Relaxed structures from a DFT study of these cases:
- tricarbonyl(cycloheptatriene)molybdenum adsorbed on a full inhibitor layer of butylphosphonic acid (bound by BuPO3H2 + OH* → PC4H10O3* + H2O; 5.4 per nm²) on amorphous Al2O3 with 7.2 OH per nm²
- the reaction [C4H10O3P]* + Mo(cht)(CO)3 → [C4H10O3P]Mo(cht)(CO)2* + CO (Mo(cht)(CO)3 = tricarbonyl(cycloheptatriene)molybdenum) at a full inhibitor layer of butylphosphonic acid (bound by BuPO3H2 + OH* → PC4H10O3* + H2O; 5.4 per nm²) on amorphous Al2O3 with 7.2 OH per nm²
- the reaction Mo(cht)(CO)3 → Mo(cht)(CO)2* + CO (Mo(cht)(CO)3 = tricarbonyl(cycloheptatriene)molybdenum) at a full inhibitor layer of butylphosphonic acid (bound by BuPO3H2 + OH* → PC4H10O3* + H2O; 5.4 per nm²) on amorphous Al2O3 with 7.2 OH per nm²
- tricarbonyl(cycloheptatriene)molybdenum adsorbed on a full inhibitor layer of butylphosphonic acid (bound by BuPO3H2 + OH* → PC4H10O3* + H2O; 5.4 per nm²), less one molecule per cell, on amorphous Al2O3 with 7.2 OH per nm²
- the reaction [C4H10O3P]* + Mo(cht)(CO)3 → [C4H10O3P]Mo(cht)(CO)2* + CO (Mo(cht)(CO)3 = tricarbonyl(cycloheptatriene)molybdenum) at a full inhibitor layer of butylphosphonic acid (bound by BuPO3H2 + OH* → PC4H10O3* + H2O; 5.4 per nm²), less one molecule per cell, on amorphous Al2O3 with 7.2 OH per nm²

They can include metastable forms and reference structures, such as a clean host or a free molecule. Learned potentials proposed many of the starting structures, and made any amorphous part.

A slab (Al36C24H68O73P6), relaxed in r2SCAN+rVV10 with the first 52 atoms held:
207
Lattice="10.3634 0 0 -0.0736 10.699 0 0 0 32.5" pbc="T T F"
H 0.559 4.656 6
H 9.607 0.713 6.199
H 5.632 10.403 6.731
O 0.467 5.129 6.829
O 9.748 10.666 6.761
H 9.216 6.821 7.071
O 5.081 10.394 7.52
H 5.85 3.325 7.611
H 1.074 0.032 7.696
O 8.667 6.339 7.703
O 9.895 2.857 7.856
O 7.309 9.059 7.923
O 7.394 1.112 8.008
O 5.21 2.731 8.013
O 2.407 3.369 8.13
Al 9.449 4.684 8.081
Al 1.776 5.05 8.104
O 2.843 6.349 8.106
Al 8.641 10.293 8.097
O 1.708 0.529 8.281
Al 1.059 2.227 8.485
Al 5.694 1.061 8.626
O 7.882 4.029 8.639
O 9.609 8.793 8.656
Al 8.473 2.212 8.85
Al 5.698 9.097 8.78
Al 8.071 7.672 8.858
O 3.776 9.044 9.201
Al 3.864 3.176 9.336
O 0.419 4.942 9.326
O 9.387 0.712 9.424
Al 3.141 7.388 9.432
O 4.031 1.361 9.509
O 6.329 7.542 9.528
Al 2.936 10.63 9.5
O 5.972 10.427 9.972
Al 6.879 4.149 10.114
O 0.801 2.328 10.245
O 5.134 4.168 10.174
Al 10.305 8.272 10.16
O 1.593 7.613 10.329
O 9.011 7.104 10.36
O 7.605 2.534 10.503
O 2.728 4.054 10.619
Al 0.226 0.58 10.739
O 4.096 6.629 10.674
Al 0.954 4.024 10.781
O 1.936 10.629 10.955
O 7.274 5.504 11.122
Al 5.875 6.843 11.183
O 9.971 9.604 11.252
Al 4.009 4.947 11.604
Al 8.901 5.94 11.7
Al 5.877 10.212 11.691
O 10.038 4.531 11.931
Al 8.236 1.936 12.05
Al 1.992 7.284 12.1
O 6.255 8.472 12.152
O 9.89 1.355 12.256
O 4.414 0.152 12.353
O 7.18 0.533 12.507
O 4.607 3.43 12.63
O 2.46 5.628 12.593
O 5.237 5.891 12.644
Al 2.542 10.349 12.645
O 0.304 7.471 12.678
Al 10.082 9.164 12.91
Al 4.165 1.795 13.12
O 2.78 8.557 13.097
O 7.76 3.226 13.209
O 2.482 1.451 13.316
O 8.592 6 13.447
O 0.896 10.281 13.47
Al 6.068 3.523 13.71
Al 0.737 1.335 13.799
Al 9.451 4.379 13.829
Al 6.997 8.457 13.789
O 8.717 8.649 13.847
Al 6.894 0.732 14.272
O 5.546 1.859 14.281
Al 2.105 5.365 14.31
Al 4.994 6.097 14.342
O 10.296 2.814 14.356
Al 9.767 7.033 14.419
O 0.409 5.497 14.585
O 6.23 9.822 14.656
O 6.162 7.31 14.82
O 3.346 6.602 14.872
O 5.757 4.645 15.005
Al 2.614 8.266 15.046
O 8.334 1.001 15.129
O 2.776 3.959 15.112
O 0.819 8.127 15.132
O 3.516 9.925 15.291
Al 9.063 2.475 15.62
O 8.565 4.149 15.552
H 2.877 10.599 15.609
O 1.102 0.768 15.688
H 6.581 6.9 15.683
H 0.506 8.356 16.019
Al 5.168 9.786 16.048
O 8.951 7.254 16.051
H 8.911 10.409 16.216
H 8.954 4.61 16.365
P 3.076 3.786 16.614
O 3.184 2.245 16.823
O 6.642 2.709 16.845
O 6.911 6.116 16.819
Al 6.13 4.466 16.854
O 9.566 10.209 16.935
O 5.909 0.361 16.987
P 0.293 0.731 16.97
O 2.598 8.161 16.968
O 9.862 2.04 17.145
O 4.357 4.437 17.082
O 5.049 8.46 17.163
H 0.813 4.101 17.341
P 8.362 6.545 17.275
H 1.8 5.555 17.47
H 3.847 2.083 17.607
C 1.793 4.471 17.636
O 9.157 5.362 17.733
P 6.162 1.622 17.831
P 3.77 8.035 17.96
H 7.83 8.691 18.196
H 2.172 0.982 18.32
C 1.248 0.416 18.424
H 1.429 10.059 18.353
H 8.212 0.702 18.598
O 4.879 1.957 18.586
O 3.915 6.67 18.566
C 8.107 7.719 18.611
O 6.493 4.442 18.681
H 3.73 10.214 18.951
C 7.42 1.29 19.061
C 2.11 4.161 19.102
H 7.229 7.344 19.149
H 10.08 8.446 19.125
H 7.857 2.265 19.296
H 1.922 3.1 19.293
H 3.174 4.329 19.281
C 3.542 9.201 19.315
H 4.705 6.323 19.534
C 9.299 7.811 19.562
H 2.481 9.141 19.561
H 0.062 1.725 19.669
H 9.744 6.819 19.666
C 0.564 0.755 19.754
H 1.471 6.056 19.843
H 5.034 2.854 19.895
H 10.145 0.019 19.961
H 0.262 4.793 20.013
P 6.13 4.677 20.119
C 1.334 5.001 20.104
H 6.758 10.222 20.147
C 6.857 0.603 20.312
O 5.377 5.99 20.362
H 5.296 8.453 20.388
H 5.821 0.905 20.468
C 4.331 8.92 20.604
H 2.334 1.546 20.682
O 5.278 3.467 20.655
H 8.218 3.866 20.826
H 8.176 5.61 20.786
C 1.554 0.813 20.918
C 8.904 8.327 20.938
H 8.507 9.34 20.851
H 1.998 10.555 21.02
C 7.612 4.732 21.113
H 3.26 7.123 21.12
H 4.555 9.876 21.083
H 8.075 7.719 21.322
H 8.682 0.655 21.464
C 1.829 4.754 21.524
C 7.631 0.923 21.583
H 2.898 4.967 21.603
C 3.554 8.061 21.594
H 0.499 8.968 21.588
H 7.609 2.005 21.742
H 1.688 3.712 21.816
C 10.061 8.308 21.923
H 2.625 8.579 21.852
H 0.123 7.305 22.006
C 0.895 1.168 22.243
H 0.292 2.076 22.154
H 1.306 5.374 22.255
H 0.235 0.37 22.587
C 7.378 4.752 22.621
H 5.284 7.284 22.621
H 6.976 9.838 22.678
C 7.051 0.224 22.805
H 6.779 3.882 22.912
H 6.787 5.633 22.891
C 4.345 7.783 22.863
H 9.754 8.632 22.92
H 6.017 0.537 22.973
H 1.644 1.339 23.019
H 9.283 3.883 23.099
H 9.275 5.633 23.104
C 8.689 4.755 23.397
H 4.58 8.711 23.392
H 3.789 7.138 23.546
H 7.621 0.458 23.706
C 8.48 4.75 24.904
H 7.919 3.866 25.217
H 7.915 5.629 25.223
H 9.43 4.751 25.44

A slab (Al36C34H76MoO76P6), relaxed in r2SCAN+rVV10 with the first 52 atoms held:
229
Lattice="10.3634 0 0 -0.0736 10.699 0 0 0 35" pbc="T T F"
H 0.559 4.656 6
H 9.607 0.713 6.199
H 5.632 10.403 6.731
O 0.467 5.129 6.829
O 9.748 10.666 6.761
H 9.216 6.821 7.071
O 5.081 10.394 7.52
H 5.85 3.325 7.611
H 1.074 0.032 7.696
O 8.667 6.339 7.703
O 9.895 2.857 7.856
O 7.309 9.059 7.923
O 7.394 1.112 8.008
O 5.21 2.731 8.013
O 2.407 3.369 8.13
Al 9.449 4.684 8.081
Al 1.776 5.05 8.104
O 2.843 6.349 8.106
Al 8.641 10.293 8.097
O 1.708 0.529 8.281
Al 1.059 2.227 8.485
Al 5.694 1.061 8.626
O 7.882 4.029 8.639
O 9.609 8.793 8.656
Al 8.473 2.212 8.85
Al 5.698 9.097 8.78
Al 8.071 7.672 8.858
O 3.776 9.044 9.201
Al 3.864 3.176 9.336
O 0.419 4.942 9.326
O 9.387 0.712 9.424
Al 3.141 7.388 9.432
O 4.031 1.361 9.509
O 6.329 7.542 9.528
Al 2.936 10.63 9.5
O 5.972 10.427 9.972
Al 6.879 4.149 10.114
O 0.801 2.328 10.245
O 5.134 4.168 10.174
Al 10.305 8.272 10.16
O 1.593 7.613 10.329
O 9.011 7.104 10.36
O 7.605 2.534 10.503
O 2.728 4.054 10.619
Al 0.226 0.58 10.739
O 4.096 6.629 10.674
Al 0.954 4.024 10.781
O 1.936 10.629 10.955
O 7.274 5.504 11.122
Al 5.875 6.843 11.183
O 9.971 9.604 11.252
Al 4.009 4.947 11.604
Al 8.898 5.935 11.691
Al 5.876 10.212 11.691
O 10.032 4.526 11.923
Al 8.227 1.943 12.055
Al 1.996 7.29 12.106
O 6.254 8.477 12.162
O 9.882 1.355 12.252
O 4.417 0.155 12.358
O 7.173 0.537 12.511
O 4.614 3.444 12.644
O 2.462 5.627 12.584
Al 2.544 10.349 12.643
O 5.237 5.898 12.652
O 0.311 7.483 12.691
Al 10.076 9.173 12.91
Al 4.165 1.808 13.114
O 2.784 8.561 13.106
O 7.74 3.228 13.214
O 2.482 1.459 13.286
O 8.594 6.004 13.432
O 0.896 10.284 13.464
Al 0.745 1.344 13.776
Al 6.058 3.537 13.764
Al 9.446 4.384 13.82
Al 6.988 8.471 13.806
O 8.712 8.661 13.849
Al 6.879 0.746 14.27
O 5.529 1.863 14.297
O 10.298 2.818 14.337
Al 2.117 5.341 14.298
Al 4.985 6.092 14.352
Al 9.774 7.028 14.403
O 0.419 5.495 14.557
O 6.221 9.84 14.68
O 6.137 7.324 14.829
O 3.335 6.597 14.867
O 8.313 1.019 15.132
O 2.823 3.952 15.108
O 5.722 4.656 15.064
Al 2.618 8.251 15.064
O 0.825 8.121 15.17
O 3.483 9.914 15.341
O 8.562 4.145 15.524
O 1.157 0.798 15.641
Al 9.072 2.482 15.604
H 2.827 10.605 15.592
H 6.523 6.95 15.706
O 8.896 7.198 15.993
H 0.47 8.42 16.019
Al 5.153 9.867 16.068
H 8.91 10.457 16.122
H 8.885 4.615 16.362
P 3.018 3.829 16.643
H 0.753 4.254 16.686
O 9.591 10.195 16.804
P 0.32 0.711 16.905
O 6.565 2.795 16.917
O 6.831 6.158 16.902
O 5.84 0.458 17.005
O 3.161 2.322 16.951
Al 6.03 4.522 16.978
O 2.669 8.076 17.029
O 9.883 2.01 17.107
O 4.248 4.56 17.154
O 5.101 8.543 17.201
P 8.319 6.553 17.256
C 1.544 4.502 17.392
H 1.632 5.595 17.368
O 9.066 5.339 17.711
H 3.86 2.182 17.773
P 6.095 1.693 17.897
P 3.843 8.12 18.007
H 7.951 8.747 18.103
H 2.212 0.877 18.219
H 1.421 9.974 18.241
C 1.275 0.338 18.335
C 8.233 7.786 18.539
H 8.203 0.819 18.554
O 4.833 2.018 18.681
O 4.079 6.755 18.67
H 0.05 3.966 18.788
C 1.136 4.012 18.787
O 6.396 4.428 18.839
H 10.243 8.541 18.833
H 1.501 2.994 18.936
H 3.79 10.296 18.97
C 7.386 1.322 19.074
H 7.413 7.478 19.197
C 9.531 7.883 19.343
C 3.568 9.291 19.341
H 7.772 2.296 19.391
H 4.81 6.626 19.398
H 10.011 6.902 19.394
H 0.003 1.594 19.541
H 3.674 4.392 19.501
H 1.608 5.933 19.631
H 2.5 9.253 19.557
C 0.61 0.694 19.669
C 1.628 4.881 19.935
H 6.788 10.145 19.987
H 10.209 10.6 19.955
C 6.888 0.503 20.269
P 6.465 4.951 20.255
H 8.776 5.487 20.294
H 2.406 1.616 20.394
C 3.023 4.494 20.37
O 5.848 6.305 20.441
H 5.858 0.778 20.507
H 5.332 8.679 20.456
H 5.241 3.2 20.654
C 9.228 8.382 20.743
C 4.312 9.011 20.655
H 8.77 9.368 20.668
C 1.625 0.953 20.781
H 8.47 3.854 20.85
H 0.937 4.788 20.779
H 3.009 3.54 20.903
C 8.124 4.89 20.936
H 3.474 5.232 21.026
H 2.747 7.556 21.03
H 2.143 0.035 21.061
O 5.718 3.847 21.205
H 8.452 7.739 21.166
H 4.397 9.957 21.187
H 8.797 0.582 21.262
H 0.827 9.108 21.293
C 7.741 0.695 21.516
C 3.604 7.988 21.558
H 4.303 7.169 21.71
C 0.06 8.431 21.67
H 0.444 2.484 21.753
H 0.525 7.448 21.77
H 7.627 1.729 21.854
C 0.985 1.57 22.015
H 7.321 9.401 22.309
C 8.176 5.345 22.397
H 0.27 0.89 22.484
H 10.311 5.59 22.47
H 7.909 6.404 22.468
C 7.301 10.44 22.646
H 10.146 8.774 22.67
H 1.741 1.82 22.759
H 3.722 5.935 22.835
H 2.503 9.401 22.806
C 3.157 8.535 22.907
O 4.06 0.7 22.976
H 9.743 4.028 23.037
H 7.414 4.81 22.975
H 6.299 10.639 23.021
H 2.143 4.23 23.089
C 9.527 5.101 23.055
C 4.576 1.721 23.189
H 2.616 7.777 23.478
H 4.015 8.857 23.5
H 7.992 10.543 23.483
C 3.793 5.349 23.738
Mo 5.232 3.459 23.751
C 2.862 4.353 23.892
C 6.979 2.707 24.068
O 8.051 2.329 24.336
H 5.478 6.561 24.271
C 9.57 5.605 24.49
H 9.332 6.671 24.538
C 4.934 5.664 24.55
H 0.194 5.463 24.932
H 1.895 2.809 24.99
H 8.847 5.066 25.108
C 2.661 3.567 25.157
C 3.967 2.888 25.514
C 5.486 4.891 25.581
H 3.897 1.853 25.833
C 5.099 3.582 25.989
H 2.303 4.209 25.973
H 6.415 5.263 26.002
H 5.802 3.058 26.627
O 9.533 0.675 28.256
C 9.876 10.406 28.652

A slab (Al36C33H76MoO75P6), relaxed in r2SCAN+rVV10 with the first 52 atoms held:
227
Lattice="10.3634 0 0 -0.0736 10.699 0 0 0 35" pbc="T T F"
H 0.559 4.656 6
H 9.607 0.713 6.199
H 5.632 10.403 6.731
O 0.467 5.129 6.829
O 9.748 10.666 6.761
H 9.216 6.821 7.071
O 5.081 10.394 7.52
H 5.85 3.325 7.611
H 1.074 0.032 7.696
O 8.667 6.339 7.703
O 9.895 2.857 7.856
O 7.309 9.059 7.923
O 7.394 1.112 8.008
O 5.21 2.731 8.013
O 2.407 3.369 8.13
Al 9.449 4.684 8.081
Al 1.776 5.05 8.104
O 2.843 6.349 8.106
Al 8.641 10.293 8.097
O 1.708 0.529 8.281
Al 1.059 2.227 8.485
Al 5.694 1.061 8.626
O 7.882 4.029 8.639
O 9.609 8.793 8.656
Al 8.473 2.212 8.85
Al 5.698 9.097 8.78
Al 8.071 7.672 8.858
O 3.776 9.044 9.201
Al 3.864 3.176 9.336
O 0.419 4.942 9.326
O 9.387 0.712 9.424
Al 3.141 7.388 9.432
O 4.031 1.361 9.509
O 6.329 7.542 9.528
Al 2.936 10.63 9.5
O 5.972 10.427 9.972
Al 6.879 4.149 10.114
O 0.801 2.328 10.245
O 5.134 4.168 10.174
Al 10.305 8.272 10.16
O 1.593 7.613 10.329
O 9.011 7.104 10.36
O 7.605 2.534 10.503
O 2.728 4.054 10.619
Al 0.226 0.58 10.739
O 4.096 6.629 10.674
Al 0.954 4.024 10.781
O 1.936 10.629 10.955
O 7.274 5.504 11.122
Al 5.875 6.843 11.183
O 9.971 9.604 11.252
Al 4.009 4.947 11.604
Al 8.898 5.935 11.691
Al 5.876 10.212 11.691
O 10.032 4.526 11.923
Al 8.227 1.943 12.055
Al 1.996 7.29 12.106
O 6.254 8.477 12.162
O 9.882 1.355 12.252
O 4.417 0.155 12.358
O 7.173 0.537 12.511
O 4.614 3.444 12.644
O 2.462 5.627 12.584
Al 2.545 10.349 12.642
O 5.237 5.898 12.652
O 0.311 7.484 12.692
Al 10.076 9.173 12.91
Al 4.166 1.808 13.114
O 2.785 8.561 13.107
O 7.74 3.228 13.214
O 2.482 1.459 13.286
O 8.595 6.004 13.432
O 0.896 10.284 13.463
Al 0.745 1.344 13.776
Al 6.058 3.537 13.764
Al 9.447 4.384 13.819
Al 6.988 8.471 13.806
O 8.712 8.661 13.849
Al 6.879 0.746 14.271
O 5.529 1.863 14.297
O 10.299 2.818 14.336
Al 2.117 5.341 14.298
Al 4.986 6.092 14.352
Al 9.774 7.028 14.403
O 0.419 5.495 14.557
O 6.221 9.84 14.679
O 6.137 7.324 14.83
O 3.335 6.598 14.867
O 8.313 1.019 15.131
O 2.823 3.953 15.108
O 5.722 4.657 15.064
Al 2.618 8.251 15.063
O 0.825 8.121 15.17
O 3.483 9.914 15.341
O 8.563 4.145 15.523
O 1.157 0.798 15.641
Al 9.073 2.482 15.604
H 2.828 10.605 15.592
H 6.523 6.951 15.707
O 8.897 7.197 15.993
H 0.47 8.42 16.02
Al 5.154 9.866 16.068
H 8.91 10.458 16.122
H 8.886 4.615 16.362
P 3.018 3.829 16.644
H 0.753 4.254 16.688
O 9.591 10.196 16.804
P 0.32 0.711 16.905
O 6.566 2.796 16.917
O 6.831 6.159 16.903
O 5.843 0.458 17.002
O 3.161 2.322 16.953
Al 6.03 4.523 16.979
O 2.669 8.075 17.03
O 9.883 2.011 17.106
O 4.249 4.559 17.155
O 5.101 8.545 17.204
P 8.32 6.553 17.256
C 1.545 4.503 17.393
H 1.633 5.596 17.366
O 9.066 5.338 17.711
H 3.864 2.181 17.775
P 6.096 1.693 17.895
P 3.843 8.12 18.008
H 7.953 8.747 18.104
H 2.211 0.879 18.219
H 1.421 9.975 18.243
C 1.274 0.339 18.335
C 8.235 7.785 18.539
H 8.205 0.824 18.553
O 4.833 2.016 18.678
O 4.08 6.755 18.671
H 0.053 3.97 18.791
C 1.139 4.015 18.789
O 6.396 4.427 18.84
H 10.245 8.541 18.831
H 1.503 2.998 18.939
H 3.783 10.295 18.973
C 7.386 1.322 19.073
H 7.417 7.478 19.198
C 9.535 7.882 19.341
C 3.565 9.289 19.343
H 7.768 2.296 19.395
H 4.812 6.627 19.397
H 10.015 6.901 19.391
H 0.001 1.596 19.538
H 3.679 4.396 19.507
H 1.616 5.937 19.63
H 2.498 9.248 19.561
C 0.608 0.696 19.668
C 1.632 4.885 19.936
H 6.792 10.139 19.977
H 10.207 10.603 19.955
C 6.887 0.496 20.263
P 6.468 4.952 20.255
H 8.78 5.489 20.294
H 2.406 1.616 20.392
C 3.026 4.496 20.374
O 5.852 6.307 20.44
H 5.855 0.767 20.498
H 5.334 8.679 20.452
H 5.24 3.206 20.66
C 9.234 8.38 20.743
C 4.314 9.01 20.654
H 8.775 9.366 20.669
C 1.621 0.958 20.78
H 8.474 3.855 20.849
H 0.939 4.796 20.779
H 3.008 3.54 20.905
C 8.127 4.891 20.935
H 3.474 5.231 21.035
H 2.755 7.551 21.038
H 2.136 0.039 21.067
O 5.722 3.849 21.208
H 8.46 7.736 21.167
H 4.4 9.958 21.185
H 8.791 0.574 21.266
H 0.836 9.103 21.284
C 7.734 0.686 21.515
C 3.611 7.988 21.562
H 0.445 2.499 21.74
H 4.313 7.173 21.717
C 0.068 8.431 21.667
H 0.531 7.447 21.771
H 7.618 1.72 21.854
C 0.981 1.584 22.009
H 7.311 9.391 22.302
C 8.179 5.345 22.397
H 0.261 0.91 22.48
H 10.315 5.586 22.467
H 7.912 6.403 22.469
C 7.288 10.429 22.641
H 10.157 8.78 22.665
H 1.736 1.835 22.754
H 2.507 9.402 22.806
H 3.742 5.941 22.852
C 3.164 8.54 22.91
O 4.051 0.715 22.954
H 9.743 4.027 23.042
H 7.418 4.809 22.975
H 6.283 10.627 23.009
H 2.159 4.238 23.099
C 9.53 5.101 23.055
C 4.576 1.728 23.181
H 2.627 7.783 23.486
H 4.022 8.868 23.5
H 7.973 10.531 23.483
Mo 5.245 3.457 23.758
C 3.812 5.351 23.752
C 2.878 4.357 23.903
C 6.989 2.693 24.074
O 8.058 2.311 24.344
H 5.501 6.555 24.289
C 9.575 5.611 24.488
H 9.347 6.679 24.531
C 4.954 5.659 24.565
H 0.198 5.462 24.932
H 1.906 2.814 24.999
H 8.847 5.081 25.107
C 2.675 3.568 25.166
C 3.979 2.882 25.519
C 5.504 4.881 25.594
H 3.906 1.846 25.833
C 5.112 3.571 25.997
H 2.322 4.21 25.985
H 6.435 5.248 26.015
H 5.814 3.043 26.632

A slab (Al36C30H67MoO74P5), relaxed in r2SCAN+rVV10 with the first 52 atoms held:
213
Lattice="10.3634 0 0 -0.0736 10.699 0 0 0 35" pbc="T T F"
H 0.559 4.656 6
H 9.607 0.713 6.199
H 5.632 10.403 6.731
O 0.467 5.129 6.829
O 9.748 10.666 6.761
H 9.216 6.821 7.071
O 5.081 10.394 7.52
H 5.85 3.325 7.611
H 1.074 0.032 7.696
O 8.667 6.339 7.703
O 9.895 2.857 7.856
O 7.309 9.059 7.923
O 7.394 1.112 8.008
O 5.21 2.731 8.013
O 2.407 3.369 8.13
Al 9.449 4.684 8.081
Al 1.776 5.05 8.104
O 2.843 6.349 8.106
Al 8.641 10.293 8.097
O 1.708 0.529 8.281
Al 1.059 2.227 8.485
Al 5.694 1.061 8.626
O 7.882 4.029 8.639
O 9.609 8.793 8.656
Al 8.473 2.212 8.85
Al 5.698 9.097 8.78
Al 8.071 7.672 8.858
O 3.776 9.044 9.201
Al 3.864 3.176 9.336
O 0.419 4.942 9.326
O 9.387 0.712 9.424
Al 3.141 7.388 9.432
O 4.031 1.361 9.509
O 6.329 7.542 9.528
Al 2.936 10.63 9.5
O 5.972 10.427 9.972
Al 6.879 4.149 10.114
O 0.801 2.328 10.245
O 5.134 4.168 10.174
Al 10.305 8.272 10.16
O 1.593 7.613 10.329
O 9.011 7.104 10.36
O 7.605 2.534 10.503
O 2.728 4.054 10.619
Al 0.226 0.58 10.739
O 4.096 6.629 10.674
Al 0.954 4.024 10.781
O 1.936 10.629 10.955
O 7.274 5.504 11.122
Al 5.875 6.843 11.183
O 9.971 9.604 11.252
Al 4.009 4.947 11.604
Al 8.913 5.923 11.704
Al 5.867 10.233 11.697
O 10.039 4.514 11.928
Al 8.254 1.916 12.028
Al 2 7.262 12.104
O 6.245 8.497 12.171
O 9.902 1.353 12.271
O 4.412 0.18 12.373
O 7.186 0.537 12.536
O 4.598 3.427 12.572
O 2.464 5.607 12.611
O 5.243 5.897 12.627
O 0.302 7.449 12.684
Al 2.541 10.344 12.658
Al 10.088 9.153 12.911
Al 4.142 1.822 13.139
O 7.791 3.241 13.127
O 2.782 8.545 13.075
O 2.461 1.467 13.325
O 8.609 5.963 13.462
O 0.893 10.274 13.476
Al 6.097 3.556 13.552
Al 0.727 1.327 13.835
Al 6.997 8.544 13.803
Al 9.372 4.32 13.864
O 8.722 8.647 13.853
Al 6.876 0.784 14.303
O 5.564 1.944 14.257
Al 2.146 5.308 14.346
Al 5.023 6.11 14.324
O 10.251 2.791 14.433
Al 9.814 6.983 14.394
O 0.424 5.421 14.611
O 6.213 9.88 14.706
O 5.92 4.696 14.839
O 3.386 6.588 14.848
O 6.211 7.319 14.798
O 3.016 3.973 15.094
O 0.851 8.079 15.135
Al 2.653 8.242 15.057
O 3.454 9.941 15.23
O 8.248 1.048 15.257
O 8.342 4.033 15.637
H 2.786 10.582 15.566
O 1.097 0.721 15.702
Al 9.077 2.467 15.75
H 6.508 7.173 15.72
O 8.962 7.196 16.02
H 0.526 8.355 16.003
Al 5.085 9.919 16.068
H 8.832 10.477 16.233
Al 6.651 4.356 16.456
O 3.367 2.058 16.627
P 3.448 3.599 16.551
H 4.279 1.536 16.741
O 5.37 0.691 16.909
O 4.832 4.083 16.937
O 2.739 8.103 16.939
O 9.52 10.175 16.891
P 0.299 0.642 16.993
H 9.313 4.651 16.998
O 5.191 8.468 17.008
O 7.041 6.015 17.082
O 9.933 1.983 17.226
H 1.247 3.888 17.239
P 8.483 6.523 17.288
H 2.211 5.348 17.528
C 2.199 4.258 17.632
O 9.438 5.344 17.692
H 5.561 1.011 17.84
O 7.149 3.299 17.816
P 3.979 7.902 17.863
H 1.45 9.859 18.303
C 1.212 0.2 18.444
O 4.219 6.528 18.364
H 2.115 0.813 18.478
H 7.888 8.45 18.51
C 8.564 7.609 18.688
H 9.582 8.015 18.699
H 3.67 10.075 18.805
H 5.222 5.016 18.963
C 2.357 3.863 19.098
O 5.482 1.93 19.157
H 2.445 2.775 19.185
P 6.41 3.103 19.169
C 3.84 9.077 19.22
H 0.25 4.016 19.495
H 3.286 4.273 19.495
O 5.749 4.483 19.599
H 5.928 9.466 19.571
H 9.704 10.533 19.599
C 0.364 0.369 19.714
H 0.11 1.427 19.831
H 2.941 8.82 19.788
C 1.19 4.349 19.945
H 1.165 5.447 19.92
H 8.81 5.951 20.047
H 7.187 6.613 20.02
C 8.246 6.888 20.001
C 5.053 9.139 20.146
H 8.478 3.605 20.251
H 8.033 1.905 20.385
C 7.646 2.927 20.461
H 5.286 8.138 20.532
H 4.609 0.383 20.88
H 1.226 9.502 20.851
C 1.005 10.57 20.966
H 2.049 0.371 21.057
C 8.601 7.738 21.21
H 9.668 7.99 21.162
H 8.058 8.687 21.16
C 4.81 10.108 21.297
H 1.205 2.769 21.426
C 1.293 3.857 21.378
H 2.897 7.469 21.436
H 6.932 0.002 21.66
H 2.257 4.123 21.815
C 7.071 3.189 21.857
H 6.815 4.251 21.932
H 4.791 6.148 21.862
H 3.956 9.752 21.881
H 6.133 2.636 21.981
H 0.509 4.288 22.006
C 0.261 0.087 22.231
C 6.014 10.272 22.209
H 9.59 10.269 22.176
C 2.849 6.851 22.325
H 0.053 1.148 22.385
C 8.296 7.033 22.523
C 3.984 6.073 22.584
H 8.85 6.093 22.599
H 7.23 6.799 22.601
H 6.333 9.314 22.627
H 9.008 3.274 22.786
H 1.049 7.846 22.876
H 5.864 0.235 23.048
H 8.198 1.73 22.957
C 8.032 2.812 22.976
C 1.683 7.006 23.144
H 0.72 10.428 23.114
H 8.552 7.65 23.386
C 4.242 5.26 23.736
H 5.276 4.955 23.849
H 1.492 4.189 24.092
C 7.527 3.23 24.35
C 1.369 6.34 24.314
H 7.441 4.318 24.42
C 3.304 9.336 24.403
O 3.205 10.488 24.374
Mo 3.566 7.388 24.506
H 6.543 2.798 24.553
C 1.882 4.986 24.738
C 3.39 4.963 24.782
H 0.514 6.725 24.859
C 5.432 7.883 24.902
H 8.201 2.902 25.143
O 6.502 8.231 25.163
H 3.842 4.459 25.629
H 1.51 4.782 25.742
C 3.163 7.473 26.445
O 2.888 7.468 27.562
